Relaxed structures: Fm-3m PbF2(110) on P21/m HfS3(001)

3 cells of PbF2(110) on 4 of HfS3(001), with [1-1-2] along [010]; the film is strained by −0.2% and −0.5% in the plane and +0.4% along its normal. The learned potential PET-MAD placed the film on the substrate, for up to three pairs of terminations. DFT then relaxed up to 6 Å on each side of the interface, with the rest of the substrate held and the rest of the film rigid, and the same atoms of each slab alone.

The interface (54 F, 24 Hf, 27 Pb and 72 S atoms), relaxed in r2SCAN+rVV10:
177
Lattice="7.1818 0 0 0 10.1914 0 0 0 57.6" pbc="T T F"
S 0.893 1.917 7.083
S 4.484 1.917 7.083
S 0.899 4.937 7.073
S 4.49 4.937 7.073
S 0.893 7.012 7.083
S 4.484 7.012 7.083
S 0.899 10.032 7.073
S 4.49 10.032 7.073
Hf 2.691 0.877 8.632
Hf 6.282 0.877 8.632
Hf 2.691 5.973 8.632
Hf 6.282 5.973 8.632
S 2.692 3.425 9.533
S 6.283 3.425 9.533
S 2.692 8.521 9.533
S 6.283 8.521 9.533
S 0.897 0.874 10.48
S 4.488 0.874 10.48
S 0.897 5.97 10.48
S 4.488 5.97 10.48
Hf 0.898 3.423 11.378
Hf 4.489 3.423 11.378
Hf 0.898 8.519 11.378
Hf 4.489 8.519 11.378
S 2.693 2.38 12.923
S 6.284 2.38 12.923
S 2.693 4.452 12.939
S 6.284 4.452 12.939
S 2.693 7.475 12.923
S 6.284 7.475 12.923
S 2.693 9.548 12.939
S 6.284 9.548 12.939
S 0.898 1.025 15.981
S 4.489 1.025 15.981
S 0.898 3.098 15.996
S 4.489 3.098 15.996
S 0.898 6.12 15.981
S 4.489 6.12 15.981
S 0.898 8.193 15.996
S 4.489 8.193 15.996
Hf 2.693 2.054 17.542
Hf 6.284 2.054 17.542
Hf 2.693 7.149 17.542
Hf 6.284 7.149 17.542
S 2.693 4.603 18.443
S 6.284 4.603 18.443
S 2.693 9.698 18.443
S 6.284 9.698 18.443
S 0.898 2.053 19.395
S 4.489 2.053 19.395
S 0.898 7.149 19.395
S 4.489 7.149 19.395
Hf 0.898 4.602 20.296
Hf 4.489 4.602 20.296
Hf 0.898 9.698 20.296
Hf 4.489 9.698 20.296
S 2.693 3.558 21.842
S 6.284 3.558 21.842
S 2.693 8.654 21.842
S 6.284 8.654 21.842
S 2.693 0.535 21.857
S 6.284 0.535 21.857
S 2.693 5.631 21.857
S 6.284 5.631 21.857
S 0.898 2.203 24.899
S 4.489 2.203 24.899
S 0.898 4.276 24.915
S 4.489 4.276 24.915
S 0.898 7.299 24.899
S 4.489 7.299 24.899
S 0.898 9.372 24.915
S 4.489 9.372 24.915
Hf 2.693 3.232 26.46
Hf 6.284 3.232 26.46
Hf 2.693 8.328 26.46
Hf 6.284 8.328 26.46
S 2.698 0.685 27.362
S 6.289 0.684 27.365
S 2.691 5.782 27.367
S 6.28 5.781 27.366
S 0.901 3.233 28.316
S 4.486 3.232 28.317
S 0.896 8.329 28.318
S 4.49 8.327 28.319
Hf 0.911 0.687 29.222
Hf 4.491 0.683 29.223
Hf 0.889 5.782 29.224
Hf 4.487 5.779 29.226
S 6.297 1.749 30.736
S 2.71 1.71 30.807
S 2.688 4.734 30.779
S 6.28 4.737 30.776
S 2.683 6.812 30.775
S 6.275 6.819 30.797
S 2.695 9.826 30.771
S 6.293 9.857 30.792
Pb 0.811 4.711 33.934
F 3.246 0.441 33.981
Pb 5.58 1.332 33.988
F 0.745 2.207 33.963
F 5.654 3.827 34.004
F 3.164 5.617 33.976
F 0.872 7.223 33.965
Pb 3.209 8.119 33.957
F 5.535 9.013 34.004
Pb 1.994 1.325 35.825
F 1.949 3.906 35.821
Pb 4.398 4.729 35.835
F 6.851 5.533 35.822
Pb 6.803 8.108 35.819
F 2.059 8.934 35.846
F 6.743 0.512 35.861
F 4.429 2.146 35.868
F 4.359 7.296 35.858
F 3.207 0.462 38.044
F 0.8 2.189 38.047
F 5.608 3.865 38.048
F 3.191 5.58 38.041
F 0.822 7.251 38.049
F 5.594 8.981 38.041
Pb 5.593 1.322 38.062
Pb 0.805 4.721 38.055
Pb 3.21 8.123 38.057
F 6.79 0.475 40.096
Pb 2.006 1.321 40.099
F 4.405 2.174 40.096
F 2.002 3.872 40.096
Pb 4.399 4.718 40.099
F 6.8 5.571 40.096
F 4.396 7.269 40.096
Pb 6.793 8.116 40.099
F 2.012 8.968 40.096
F 3.199 0.475 42.188
Pb 5.596 1.321 42.192
F 0.815 2.174 42.189
F 5.593 3.872 42.188
Pb 0.809 4.718 42.192
F 3.209 5.571 42.189
F 0.805 7.269 42.188
Pb 3.202 8.116 42.192
F 5.603 8.968 42.189
F 6.79 0.475 44.281
Pb 2.006 1.321 44.284
F 4.405 2.174 44.281
F 2.002 3.872 44.281
Pb 4.399 4.718 44.284
F 6.8 5.571 44.281
F 4.396 7.269 44.281
Pb 6.793 8.116 44.284
F 2.012 8.968 44.281
F 3.216 0.467 46.349
Pb 5.597 1.32 46.344
F 5.61 3.864 46.349
Pb 0.81 4.717 46.344
F 0.822 7.261 46.349
Pb 3.204 8.114 46.344
F 0.81 2.183 46.356
F 3.203 5.58 46.356
F 5.597 8.977 46.356
F 6.735 0.509 48.576
Pb 2.005 1.316 48.591
F 4.462 2.127 48.577
F 1.947 3.906 48.576
Pb 4.398 4.713 48.591
F 6.856 5.524 48.577
F 4.341 7.304 48.576
Pb 6.792 8.11 48.591
F 2.068 8.921 48.577
F 3.269 0.429 50.427
F 0.758 2.22 50.43
F 5.663 3.827 50.427
F 3.152 5.617 50.43
F 0.876 7.224 50.427
F 5.545 9.014 50.43
Pb 5.583 1.295 50.485
Pb 0.795 4.692 50.485
Pb 3.189 8.09 50.485

The strained slab of Fm-3m PbF2(110) alone (54 F and 27 Pb atoms), relaxed in r2SCAN+rVV10:
81
Lattice="7.1818 0 0 0 10.1914 0 0 0 30.24" pbc="T T F"
F 3.277 0.419 6.92
Pb 5.593 1.313 6.854
F 0.753 2.222 6.907
F 5.66 3.829 6.915
Pb 0.806 4.712 6.857
F 3.143 5.621 6.925
F 0.872 7.226 6.912
Pb 3.201 8.107 6.863
F 5.542 9.019 6.918
F 6.732 0.516 8.739
Pb 2.009 1.324 8.735
F 4.469 2.128 8.745
F 1.947 3.911 8.744
Pb 4.399 4.718 8.746
F 6.85 5.525 8.742
Pb 6.796 8.118 8.739
F 2.066 8.932 8.749
F 4.345 7.303 8.75
F 3.22 0.468 10.967
Pb 5.605 1.322 10.976
F 0.808 2.179 10.968
F 5.608 3.861 10.973
Pb 0.807 4.717 10.976
F 3.191 5.578 10.968
F 0.822 7.261 10.968
Pb 3.206 8.116 10.978
F 5.592 8.975 10.964
F 6.794 0.477 13.025
Pb 2.01 1.324 13.029
F 4.41 2.176 13.026
F 2.006 3.875 13.025
Pb 4.404 4.721 13.029
F 6.804 5.573 13.026
F 4.4 7.272 13.025
Pb 6.798 8.118 13.029
F 2.016 8.97 13.026
F 3.203 0.477 15.118
Pb 5.601 1.324 15.121
F 0.819 2.176 15.118
F 5.597 3.875 15.118
Pb 0.813 4.721 15.121
F 3.213 5.573 15.118
F 0.809 7.272 15.118
Pb 3.207 8.118 15.121
F 5.607 8.97 15.118
F 6.794 0.477 17.21
Pb 2.01 1.324 17.214
F 4.41 2.176 17.211
F 2.006 3.875 17.21
Pb 4.404 4.721 17.214
F 6.804 5.573 17.211
F 4.4 7.272 17.21
Pb 6.798 8.118 17.214
F 2.016 8.97 17.211
F 3.22 0.469 19.279
Pb 5.602 1.322 19.274
F 0.814 2.185 19.286
F 5.614 3.866 19.279
Pb 0.814 4.719 19.274
F 3.208 5.582 19.286
F 0.827 7.263 19.279
Pb 3.208 8.116 19.274
F 5.602 8.979 19.286
F 6.739 0.511 21.506
Pb 2.009 1.318 21.521
F 4.466 2.129 21.506
F 1.951 3.909 21.506
Pb 4.403 4.715 21.521
F 6.86 5.526 21.506
F 4.345 7.306 21.506
Pb 6.797 8.112 21.521
F 2.072 8.924 21.506
F 3.274 0.432 23.357
Pb 5.587 1.298 23.415
F 0.762 2.222 23.359
F 5.668 3.829 23.357
Pb 0.8 4.695 23.415
F 3.156 5.619 23.359
F 0.88 7.226 23.357
Pb 3.194 8.092 23.415
F 5.55 9.016 23.359
